Relaxed structures from a DFT study of a 3-layer stack of InSe in AbbA BccB CbbC stacking; sites lettered from the bottom, anions in capitals

They can include metastable forms, forms that only their symmetry keeps from distorting, and reference structures, such as a clean host or a free molecule. Many lattices were held, and may come from another functional.

A free-standing sheet (6 In and 6 Se atoms), relaxed in r2SCAN+rVV10:
12
Lattice="3.4685 -2.0026 0 3.4685 2.0026 0 0 0 37" pbc="T T F"
Se 0 0 7.346
In 2.312 0 8.626
In 2.312 0 11.414
Se 0 0 12.694
Se 2.312 0 15.812
In 4.625 0 17.09
In 4.625 0 19.878
Se 2.312 0 21.157
Se 4.625 0 24.322
In 2.312 0 25.601
In 2.312 0 28.39
Se 4.625 0 29.67

A free-standing sheet (6 In and 6 Se atoms), relaxed in rev-vdW-DF2:
12
Lattice="3.4942 -2.0174 0 3.4942 2.0174 0 0 0 37" pbc="T T F"
Se 0 0 7.367
In 2.329 0 8.666
In 2.329 0 11.47
Se 0 0 12.772
Se 2.329 0 15.773
In 4.659 0 17.073
In 4.659 0 19.878
Se 2.329 0 21.179
Se 4.659 0 24.252
In 2.329 0 25.554
In 2.329 0 28.358
Se 4.659 0 29.657

A free-standing sheet (6 In and 6 Se atoms), relaxed in optB86b-vdW:
12
Lattice="3.4831 -2.011 0 3.4831 2.011 0 0 0 37" pbc="T T F"
Se 0 0 7.353
In 2.322 0 8.657
In 2.322 0 11.455
Se 0 0 12.762
Se 2.322 0 15.774
In 4.644 0 17.079
In 4.644 0 19.878
Se 2.322 0 21.184
Se 4.644 0 24.259
In 2.322 0 25.566
In 2.322 0 28.364
Se 4.644 0 29.668

A free-standing sheet (6 In and 6 Se atoms), relaxed in LDA:
12
Lattice="3.422 -1.9757 0 3.422 1.9757 0 0 0 37" pbc="T T F"
Se 0 0 7.636
In 2.281 0 8.917
In 2.281 0 11.66
Se 0 0 12.947
Se 2.281 0 15.815
In 4.563 0 17.101
In 4.563 0 19.845
Se 2.281 0 21.132
Se 4.563 0 24.08
In 2.281 0 25.367
In 2.281 0 28.109
Se 4.563 0 29.391
